Relaxed structures from a DFT study of Sn on Ga's site at the Ga core of the Lomer edge dislocation in GaP (F-43m)

They can include metastable forms and reference structures, such as a clean host or a free molecule. Learned potentials proposed many of the starting structures, and made any amorphous part.

The defect in the perfect supercell (Ga287P288Sn, charge -1), relaxed in r2SCAN:
576
Lattice="20.0321 -18.8864 0 20.0321 18.8864 0 0 0 15.4207" pbc="T T T"
P 20.032 -16.526 -0.001
Ga 22.257 -15.74 0.001
P 15.579 -13.377 -0.002
P 22.256 -13.379 0.002
Ga 17.805 -12.591 0
Ga 24.481 -12.594 0.003
P 17.804 -10.231 0.001
P 24.478 -10.233 0.004
Ga 13.353 -9.443 -0.001
Ga 20.03 -9.444 0.003
Ga 26.703 -9.448 0.009
P 13.354 -7.083 0
P 20.028 -7.084 0.003
P 26.682 -7.086 0.012
Ga 8.903 -6.295 -0.002
Ga 15.579 -6.297 0.001
Ga 22.252 -6.296 0.004
Ga 28.889 -6.286 0.044
P 8.904 -3.935 0
P 15.58 -3.937 0.002
P 22.255 -3.936 0.003
P 28.925 -3.93 0.003
P 35.619 -3.931 0.002
Ga 17.806 -3.151 0.003
Ga 11.129 -3.15 0.001
Ga 24.478 -3.147 0.003
Ga 31.136 -3.116 0.036
P 4.452 -0.788 0
P 11.129 -0.789 0.003
P 17.806 -0.79 0.003
P 24.48 -0.787 0.001
P 31.154 -0.766 0.002
Ga 6.678 -0.002 0.001
Ga 13.356 -0.004 0.002
Ga 20.032 -0.003 0.002
Ga 26.704 0.002 0
Ga 33.386 0.005 -0.001
P 6.677 2.359 0.002
P 13.356 2.357 0.003
P 20.033 2.358 0.001
Ga 8.904 3.142 0.004
Ga 15.583 3.14 0.003
Ga 22.258 3.146 0
P 8.902 5.503 0.005
P 15.584 5.501 0.004
P 22.259 5.507 -0.002
Ga 11.13 6.281 0.006
Ga 17.81 6.289 0.001
P 11.127 8.647 0.008
P 17.811 8.652 0
Ga 13.367 9.382 0.016
Ga 15.637 12.599 0.01
P 13.428 11.748 0.118
Ga 18.919 -15.74 1.927
P 18.918 -13.379 1.927
P 25.596 -13.379 1.931
Ga 14.466 -12.591 1.926
Ga 21.143 -12.593 1.93
P 14.466 -10.23 1.927
P 21.142 -10.232 1.931
P 27.819 -10.233 1.934
Ga 10.016 -9.443 1.925
Ga 16.692 -9.444 1.928
Ga 23.365 -9.445 1.933
P 10.017 -7.083 1.926
P 16.691 -7.084 1.929
P 23.358 -7.084 1.935
P 30.041 -7.086 1.936
Ga 12.242 -6.297 1.927
Ga 18.916 -6.297 1.931
Ga 25.576 -6.294 1.941
P 5.566 -3.935 1.926
P 12.242 -3.936 1.929
P 18.918 -3.937 1.931
P 25.589 -3.934 1.932
P 32.274 -3.93 1.931
Ga 14.467 -3.15 1.929
Ga 7.792 -3.149 1.927
Ga 21.142 -3.149 1.931
Ga 27.809 -3.142 1.936
Ga 34.503 -3.143 1.93
P 1.114 -0.787 1.925
P 7.791 -0.789 1.928
P 14.468 -0.79 1.93
P 21.143 -0.789 1.93
P 27.816 -0.783 1.929
P 34.499 -0.785 1.925
Ga 3.341 -0.001 1.927
Ga 10.017 -0.004 1.931
Ga 16.693 -0.004 1.931
Ga 23.367 0.001 1.929
Ga 30.037 0.014 1.932
Ga 36.727 0 1.925
P 3.339 2.36 1.928
P 10.017 2.357 1.932
P 16.695 2.356 1.931
P 23.37 2.36 1.927
P 30.044 2.37 1.927
P 36.724 2.36 1.925
Ga 5.565 3.145 1.929
Ga 12.243 3.141 1.931
Ga 18.919 3.144 1.929
Ga 25.594 3.149 1.926
Ga 32.272 3.15 1.926
P 12.244 5.502 1.933
P 18.921 5.505 1.929
P 25.596 5.509 1.925
P 32.272 5.51 1.925
Ga 7.789 6.291 1.933
Ga 14.474 6.276 1.938
Ga 21.146 6.294 1.926
Ga 27.82 6.298 1.924
P 14.479 8.636 1.944
P 21.147 8.655 1.925
P 27.822 8.658 1.924
Ga 10.01 9.436 1.936
Ga 16.701 9.436 1.929
Ga 23.373 9.443 1.925
P 16.713 11.799 1.938
P 23.374 11.804 1.925
Ga 18.938 12.59 1.929
Ga 25.599 12.591 1.925
P 18.924 14.951 1.925
Ga 21.15 15.738 1.926
Ga 32.257 -6.286 1.974
P 20.032 -16.526 3.854
Ga 22.258 -15.739 3.856
P 15.579 -13.378 3.853
P 22.257 -13.379 3.857
Ga 17.804 -12.591 3.855
Ga 24.483 -12.592 3.858
P 11.128 -10.229 3.853
P 17.804 -10.231 3.856
P 24.481 -10.231 3.859
Ga 13.353 -9.443 3.854
Ga 20.029 -9.444 3.858
Ga 26.706 -9.445 3.861
P 13.353 -7.083 3.856
P 20.025 -7.084 3.86
P 26.703 -7.083 3.86
Ga 8.905 -6.295 3.853
Ga 15.578 -6.297 3.856
Ga 22.249 -6.297 3.862
Ga 28.926 -6.295 3.864
P 8.904 -3.935 3.855
P 15.579 -3.937 3.857
P 22.254 -3.936 3.859
P 28.932 -3.934 3.856
P 35.615 -3.935 3.853
Ga 17.805 -3.151 3.858
Ga 4.454 -3.147 3.854
Ga 11.13 -3.15 3.856
Ga 24.478 -3.147 3.859
Ga 31.155 -3.142 3.859
P 4.453 -0.787 3.855
P 11.13 -0.789 3.858
P 17.806 -0.791 3.858
P 24.479 -0.786 3.857
P 31.157 -0.782 3.852
P 37.839 -0.787 3.852
Ga 0.001 0 3.853
Ga 6.679 -0.001 3.855
Ga 13.356 -0.004 3.858
Ga 20.031 -0.003 3.857
Ga 26.704 0.002 3.856
Ga 33.384 0.002 3.853
P 6.678 2.36 3.857
P 13.357 2.357 3.859
P 20.033 2.358 3.856
P 26.707 2.363 3.854
P 33.385 2.362 3.852
Ga 8.904 3.144 3.859
Ga 15.585 3.137 3.861
Ga 22.258 3.147 3.854
Ga 35.611 3.148 3.853
Ga 28.931 3.153 3.854
P 8.903 5.506 3.86
P 15.587 5.497 3.863
P 22.259 5.507 3.853
P 28.932 5.513 3.853
Ga 11.129 6.29 3.859
Ga 17.811 6.289 3.857
Ga 24.483 6.295 3.852
Ga 31.158 6.297 3.852
P 11.128 8.652 3.86
P 17.812 8.652 3.857
P 24.485 8.656 3.852
Ga 13.354 9.434 3.86
Ga 20.037 9.44 3.854
Ga 26.709 9.444 3.851
P 13.361 11.798 3.866
P 20.043 11.802 3.856
P 26.712 11.805 3.852
Ga 15.586 12.591 3.856
Ga 22.265 12.591 3.854
P 22.261 14.952 3.853
Ga 17.81 15.739 3.851
Ga 18.919 -15.74 5.781
P 18.918 -13.379 5.782
P 25.597 -13.379 5.785
Ga 14.466 -12.591 5.781
Ga 21.144 -12.592 5.784
P 14.466 -10.231 5.782
P 21.143 -10.231 5.785
P 27.821 -10.231 5.787
Ga 10.016 -9.443 5.781
Ga 16.691 -9.445 5.783
Ga 23.367 -9.444 5.785
P 10.016 -7.082 5.781
P 16.689 -7.084 5.785
P 23.366 -7.083 5.786
P 30.045 -7.083 5.785
Ga 12.242 -6.297 5.783
Ga 18.912 -6.297 5.786
Ga 25.588 -6.294 5.787
Ga 32.269 -6.293 5.781
P 5.567 -3.935 5.781
P 12.242 -3.936 5.784
P 18.917 -3.937 5.786
P 25.592 -3.934 5.785
P 32.273 -3.933 5.779
Ga 14.467 -3.151 5.785
Ga 7.793 -3.149 5.782
Ga 21.14 -3.148 5.785
Ga 27.815 -3.144 5.783
Ga 34.498 -3.145 5.779
P 1.114 -0.787 5.78
P 7.792 -0.788 5.783
P 14.469 -0.79 5.786
P 21.142 -0.788 5.785
P 27.818 -0.785 5.782
P 34.498 -0.786 5.778
Ga 3.341 -0.001 5.782
Ga 10.018 -0.003 5.785
Ga 16.695 -0.007 5.787
Ga 23.365 0.002 5.783
Ga 30.042 0.005 5.779
Ga 36.726 0 5.778
P 3.339 2.36 5.783
P 10.017 2.359 5.786
P 16.697 2.352 5.786
P 23.369 2.361 5.782
P 30.045 2.364 5.779
P 36.725 2.36 5.78
Ga 5.565 3.146 5.784
Ga 12.243 3.143 5.786
Ga 18.921 3.144 5.784
Ga 32.271 3.149 5.779
Ga 25.593 3.15 5.781
P 12.243 5.505 5.786
P 18.923 5.504 5.784
P 25.595 5.51 5.78
P 32.272 5.509 5.779
Ga 7.789 6.293 5.787
Ga 14.47 6.288 5.785
Ga 21.147 6.293 5.782
Ga 27.819 6.3 5.779
P 14.471 8.65 5.784
P 21.149 8.654 5.78
P 27.821 8.659 5.78
Ga 10.012 9.442 5.786
Ga 16.696 9.441 5.782
Ga 23.374 9.443 5.78
P 16.699 11.802 5.78
P 23.379 11.803 5.779
Ga 18.926 12.591 5.779
Ga 25.603 12.591 5.779
P 18.922 14.951 5.779
Ga 21.149 15.738 5.78
P 20.032 -16.526 7.709
Ga 22.258 -15.739 7.711
P 15.579 -13.378 7.708
P 22.257 -13.378 7.712
Ga 17.804 -12.591 7.71
Ga 24.483 -12.592 7.712
P 11.128 -10.229 7.708
P 17.804 -10.231 7.711
P 24.481 -10.231 7.713
Ga 13.353 -9.443 7.709
Ga 20.029 -9.444 7.713
Ga 26.706 -9.444 7.713
P 13.353 -7.083 7.711
P 20.026 -7.084 7.713
P 26.703 -7.083 7.713
Ga 8.904 -6.295 7.709
Ga 15.578 -6.297 7.712
Ga 22.25 -6.297 7.711
Ga 28.927 -6.295 7.706
P 8.904 -3.935 7.71
P 15.58 -3.937 7.713
P 22.254 -3.936 7.712
P 28.932 -3.934 7.71
P 35.615 -3.934 7.705
Ga 17.805 -3.151 7.714
Ga 4.454 -3.147 7.708
Ga 11.129 -3.149 7.712
Ga 24.478 -3.146 7.71
Ga 31.155 -3.141 7.7
P 4.454 -0.787 7.709
P 11.129 -0.789 7.713
P 17.806 -0.791 7.715
P 24.48 -0.786 7.71
P 31.158 -0.782 7.705
P 37.839 -0.787 7.706
Ga 0.001 0.001 7.707
Ga 6.679 -0.001 7.711
Ga 13.356 -0.004 7.713
Ga 20.031 -0.003 7.713
Ga 26.704 0.002 7.707
Ga 33.384 0.002 7.704
P 6.678 2.36 7.712
P 13.356 2.357 7.713
P 20.033 2.358 7.712
P 26.707 2.363 7.708
P 33.385 2.362 7.707
Ga 8.905 3.145 7.713
Ga 15.584 3.139 7.712
Ga 22.258 3.147 7.71
Ga 35.611 3.148 7.707
Ga 28.93 3.154 7.704
P 8.904 5.507 7.714
P 15.586 5.499 7.708
P 22.259 5.507 7.709
P 28.932 5.514 7.706
Ga 11.13 6.29 7.713
Ga 17.811 6.29 7.71
Ga 24.484 6.295 7.708
Ga 31.158 6.297 7.707
P 11.13 8.653 7.712
P 17.812 8.652 7.707
P 24.485 8.656 7.708
Ga 13.356 9.436 7.709
Ga 20.038 9.441 7.707
Ga 26.709 9.445 7.708
P 13.362 11.799 7.696
P 20.045 11.802 7.701
P 26.712 11.805 7.709
Ga 15.587 12.593 7.704
Ga 22.267 12.591 7.704
P 22.261 14.952 7.707
Ga 17.81 15.74 7.705
Ga 18.92 -15.739 9.636
P 18.918 -13.379 9.637
P 25.596 -13.379 9.64
Ga 14.466 -12.59 9.636
Ga 21.143 -12.592 9.639
P 14.466 -10.23 9.637
P 21.142 -10.232 9.64
P 27.82 -10.232 9.641
Ga 10.016 -9.443 9.636
Ga 16.692 -9.444 9.638
Ga 23.366 -9.445 9.639
P 10.017 -7.083 9.637
P 16.691 -7.084 9.64
P 23.359 -7.084 9.638
P 30.043 -7.085 9.635
Ga 12.242 -6.297 9.639
Ga 18.916 -6.297 9.641
Ga 25.577 -6.292 9.632
Ga 32.259 -6.283 9.59
P 5.566 -3.935 9.636
P 12.242 -3.936 9.639
P 18.918 -3.937 9.641
P 25.589 -3.933 9.638
P 32.274 -3.928 9.629
Ga 14.468 -3.15 9.64
Ga 7.792 -3.149 9.637
Ga 21.142 -3.149 9.64
Ga 27.81 -3.141 9.63
Ga 34.504 -3.141 9.628
P 1.115 -0.787 9.634
P 7.792 -0.788 9.638
P 14.468 -0.789 9.641
P 21.144 -0.789 9.64
P 27.817 -0.782 9.635
P 34.5 -0.784 9.632
Ga 3.342 -0.001 9.636
Ga 10.017 -0.003 9.64
Ga 16.694 -0.004 9.641
Ga 23.367 0.001 9.638
Ga 30.038 0.016 9.624
Ga 36.728 0.001 9.632
P 3.34 2.36 9.638
P 10.017 2.358 9.641
P 16.695 2.356 9.64
P 23.37 2.36 9.638
P 30.044 2.371 9.631
P 36.725 2.361 9.635
Ga 5.565 3.146 9.639
Ga 12.244 3.142 9.64
Ga 18.92 3.145 9.639
Ga 25.594 3.149 9.636
Ga 32.272 3.151 9.633
P 12.245 5.504 9.639
P 18.921 5.506 9.638
P 25.596 5.509 9.636
P 32.272 5.511 9.634
Ga 7.79 6.292 9.641
Ga 14.475 6.277 9.636
Ga 21.146 6.294 9.636
Ga 27.821 6.298 9.634
P 14.479 8.639 9.626
P 21.147 8.655 9.635
P 27.822 8.658 9.635
Ga 10.011 9.437 9.634
Ga 16.703 9.437 9.636
Ga 23.373 9.443 9.635
P 16.716 11.799 9.62
P 23.374 11.804 9.634
Ga 18.94 12.591 9.626
Ga 25.6 12.591 9.635
P 18.925 14.952 9.631
Ga 21.151 15.739 9.634
P 13.434 11.754 11.443
Ga 28.894 -6.285 11.528
Ga 31.135 -3.112 11.522
Ga 15.642 12.6 11.548
P 20.032 -16.525 11.564
Ga 22.258 -15.739 11.565
P 15.579 -13.376 11.563
P 22.256 -13.379 11.567
Ga 17.805 -12.59 11.565
Ga 24.482 -12.594 11.567
P 11.128 -10.23 11.564
P 17.805 -10.23 11.566
P 24.48 -10.232 11.568
Ga 13.353 -9.443 11.565
Ga 20.03 -9.444 11.568
Ga 26.704 -9.448 11.566
P 13.354 -7.083 11.566
P 20.028 -7.084 11.569
P 26.685 -7.085 11.562
Ga 8.904 -6.295 11.564
Ga 15.579 -6.297 11.567
Ga 22.252 -6.296 11.568
P 8.904 -3.935 11.565
P 15.58 -3.937 11.568
P 22.255 -3.936 11.568
P 28.926 -3.929 11.563
P 35.62 -3.931 11.557
Ga 17.806 -3.15 11.569
Ga 4.453 -3.148 11.564
Ga 11.129 -3.149 11.567
Ga 24.479 -3.146 11.566
P 4.452 -0.787 11.565
P 11.13 -0.789 11.568
P 17.806 -0.79 11.569
P 24.481 -0.787 11.566
P 31.154 -0.763 11.553
P 37.842 -0.784 11.56
Ga 0.004 0.001 11.562
Ga 6.678 -0.002 11.566
Ga 13.356 -0.004 11.569
Ga 20.032 -0.002 11.568
Ga 26.704 0.002 11.563
Ga 33.387 0.007 11.556
P 6.677 2.359 11.567
P 13.356 2.357 11.569
P 20.033 2.358 11.567
P 26.707 2.362 11.563
P 33.386 2.365 11.561
Ga 8.903 3.143 11.569
Ga 15.584 3.14 11.569
Ga 22.258 3.147 11.565
Ga 28.931 3.152 11.561
Ga 35.612 3.15 11.562
P 8.901 5.505 11.569
P 15.585 5.501 11.567
P 22.259 5.508 11.564
P 28.933 5.511 11.562
Ga 11.13 6.283 11.567
Ga 17.811 6.289 11.567
Ga 24.483 6.295 11.563
Ga 31.159 6.297 11.562
P 11.127 8.649 11.564
P 17.812 8.652 11.564
P 24.485 8.656 11.563
Ga 13.366 9.387 11.554
Ga 20.038 9.441 11.563
Ga 26.709 9.444 11.562
P 20.04 11.802 11.56
P 26.711 11.805 11.563
Ga 22.264 12.591 11.562
P 22.26 14.952 11.563
Ga 17.819 15.743 11.558
Ga 18.922 -15.736 13.492
P 18.919 -13.376 13.492
P 25.59 -13.385 13.495
Ga 14.467 -12.591 13.491
Ga 21.145 -12.591 13.495
P 14.466 -10.231 13.492
P 21.143 -10.231 13.496
P 27.804 -10.245 13.498
Ga 10.016 -9.443 13.491
Ga 16.692 -9.444 13.494
Ga 23.368 -9.444 13.496
P 10.016 -7.083 13.492
P 16.692 -7.084 13.495
P 23.364 -7.083 13.497
P 29.899 -7.131 13.499
Ga 12.242 -6.297 13.493
Ga 18.916 -6.297 13.496
Ga 25.584 -6.292 13.497
Sn 32.269 -6.297 13.49
P 5.566 -3.935 13.491
P 12.242 -3.936 13.495
P 18.918 -3.937 13.496
P 25.59 -3.933 13.495
P 32.271 -3.785 13.488
Ga 14.468 -3.15 13.495
Ga 7.792 -3.149 13.493
Ga 21.142 -3.149 13.496
Ga 27.81 -3.141 13.493
Ga 34.544 -3.117 13.489
P 1.114 -0.788 13.49
P 7.791 -0.788 13.494
P 14.469 -0.79 13.496
P 21.143 -0.788 13.495
P 27.817 -0.784 13.492
P 34.506 -0.767 13.488
Ga 3.34 -0.003 13.492
Ga 10.017 -0.003 13.495
Ga 16.694 -0.005 13.497
Ga 23.367 0 13.494
Ga 30.038 0.008 13.489
Ga 36.737 0.011 13.488
P 3.337 2.358 13.494
P 10.017 2.358 13.496
P 16.695 2.356 13.496
P 23.369 2.36 13.493
P 30.045 2.366 13.489
P 36.728 2.368 13.49
Ga 5.563 3.141 13.494
Ga 12.243 3.141 13.496
Ga 18.92 3.144 13.495
Ga 25.594 3.149 13.491
Ga 32.272 3.15 13.49
P 12.243 5.504 13.497
P 18.921 5.505 13.494
P 25.595 5.509 13.491
P 32.272 5.509 13.49
Ga 7.782 6.279 13.498
Ga 14.472 6.28 13.496
Ga 21.147 6.294 13.492
Ga 27.82 6.297 13.49
P 14.476 8.646 13.495
P 21.148 8.655 13.491
P 27.822 8.657 13.49
Ga 9.999 9.389 13.497
Ga 16.703 9.436 13.492
Ga 23.373 9.443 13.49
P 16.705 11.799 13.49
P 23.375 11.803 13.489
Ga 18.935 12.591 13.489
Ga 25.6 12.591 13.49
P 18.922 14.951 13.489
Ga 21.15 15.738 13.49
P 11.128 -10.23 15.419
Ga 4.453 -3.148 15.418
P 37.84 -0.784 15.417
Ga 0.003 0.001 15.418
P 26.707 2.362 15.419
P 33.385 2.364 15.418
Ga 35.612 3.15 15.419
Ga 28.931 3.151 15.418
P 28.933 5.511 15.417
Ga 24.483 6.295 15.419
Ga 31.159 6.297 15.418
P 24.484 8.656 15.418
Ga 20.038 9.441 15.418
Ga 26.709 9.444 15.418
P 20.04 11.802 15.418
P 26.711 11.805 15.418
Ga 22.264 12.591 15.417
P 22.26 14.951 15.418
Ga 17.817 15.742 15.419
